Relaxed structures: Nb2Co7

Films of Nb2Co7 with (001) faces were cut to different thicknesses. Each has the bulk's composition, and bare surfaces. The in-plane lattice was held at the bulk's, and all atoms relaxed.

The (001) surface of Nb2Co7 (C2/m), 5.8 Å film, spin-polarized, relaxed in PBEsol:
9
Lattice="4.5141 0 0 -2.257 3.9859 0 0 0 17.0635" pbc="T T F"
Co 2.786 1.333 6.512
Co 0.529 2.653 6.512
Nb 0.529 0 7.072
Co 2.786 0 8.532
Co -0.599 1.993 8.532
Co 1.658 1.993 8.532
Nb 0.529 0 9.992
Co 2.786 1.333 10.551
Co 0.529 2.653 10.551

The (001) surface of Nb2Co7 (C2/m), 5.8 Å film, spin-polarized, relaxed in r2SCAN (doubtful):
9
Lattice="4.4498 0 0 -2.2249 4.1551 0 0 0 17.0635" pbc="T T F"
Co 2.746 1.41 6.508
Co 0.522 2.745 6.508
Nb 0.522 0 6.994
Co 2.746 0 8.532
Co -0.591 2.078 8.532
Co 1.634 2.078 8.532
Nb 0.522 0 10.069
Co 2.746 1.41 10.555
Co 0.522 2.745 10.555

The (001) surface of Nb2Co7 (C2/m), 11.7 Å film, spin-polarized, relaxed in PBEsol:
18
Lattice="4.5141 0 0 -2.257 3.9859 0 0 0 22.8957" pbc="T T F"
Co 2.805 1.351 6.511
Co 0.548 2.635 6.511
Nb 0.55 0 7.1
Co 2.855 0 8.484
Co -0.612 2.034 8.506
Co 1.645 1.952 8.506
Nb 0.557 0 10.106
Co 2.786 1.299 10.561
Co 0.529 2.687 10.561
Co 1.058 1.299 12.335
Co -1.199 2.687 12.335
Nb 3.287 0 12.789
Co 0.99 0 14.412
Co -0.057 2.034 14.39
Co 2.2 1.952 14.39
Nb 3.294 0 15.796
Co 1.039 1.351 16.385
Co -1.218 2.635 16.385

The (001) surface of Nb2Co7 (C2/m), 11.7 Å film, spin-polarized, relaxed in r2SCAN (doubtful):
18
Lattice="4.4498 0 0 -2.2249 4.1551 0 0 0 22.8957" pbc="T T F"
Co 3.008 1.414 6.44
Co 0.783 2.741 6.44
Nb 0.783 0 6.997
Co 3.008 0 8.439
Co -0.33 2.077 8.444
Co 1.895 2.078 8.444
Nb 0.783 0 10.085
Co 3.007 1.347 10.572
Co 0.782 2.808 10.572
Co 0.782 1.347 12.324
Co -1.443 2.808 12.324
Nb 3.007 0 12.811
Co 0.782 0 14.457
Co -0.331 2.077 14.451
Co 1.894 2.078 14.451
Nb 3.006 0 15.899
Co 0.782 1.414 16.456
Co -1.443 2.741 16.456

The (001) surface of Nb2Co7 (C2/m), 17.5 Å film, spin-polarized, relaxed in PBEsol:
27
Lattice="4.5141 0 0 -2.257 3.9859 0 0 0 28.7278" pbc="T T F"
Co 2.801 1.361 6.511
Co 0.544 2.624 6.511
Nb 0.545 0 7.104
Co 2.859 0 8.475
Co 1.637 1.944 8.513
Co -0.62 2.042 8.513
Nb 0.56 0 10.108
Co 2.793 1.285 10.558
Co 0.536 2.701 10.558
Co 1.073 1.31 12.329
Co -1.184 2.676 12.329
Nb 3.304 0 12.833
Co 1.058 0 14.364
Co -0.07 1.993 14.364
Co 2.187 1.993 14.364
Nb 3.326 0 15.895
Co 1.044 1.31 16.399
Co -1.213 2.676 16.399
Co -0.677 1.285 18.17
Co 1.58 2.701 18.17
Nb 1.556 0 18.619
Co 0.479 1.944 20.215
Co 2.736 2.042 20.215
Co 3.772 0 20.253
Nb 1.571 0 21.624
Co -0.685 1.361 22.217
Co 1.572 2.624 22.217

The (001) surface of Nb2Co7 (C2/m), 17.5 Å film, spin-polarized, relaxed in r2SCAN (doubtful):
27
Lattice="4.4498 0 0 -2.2249 4.1551 0 0 0 28.7278" pbc="T T F"
Co 3.265 1.413 6.383
Co 1.04 2.743 6.383
Nb 1.04 0 6.944
Co 3.265 0 8.387
Co -0.073 2.077 8.387
Co 2.152 2.078 8.387
Nb 1.04 0 10.031
Co 3.265 1.346 10.516
Co 1.04 2.809 10.516
Co 1.043 1.356 12.268
Co -1.182 2.799 12.268
Nb 3.268 0 12.778
Co 1.043 0 14.364
Co -0.069 2.078 14.364
Co 2.156 2.078 14.364
Nb 3.268 0 15.95
Co 1.044 1.356 16.46
Co -1.181 2.799 16.46
Co 3.271 1.346 18.212
Co 1.046 2.809 18.212
Nb 1.046 0 18.697
Co 3.271 0 20.34
Co -0.066 2.078 20.341
Co 2.159 2.077 20.341
Nb 1.046 0 21.783
Co 3.271 1.413 22.344
Co 1.047 2.743 22.344
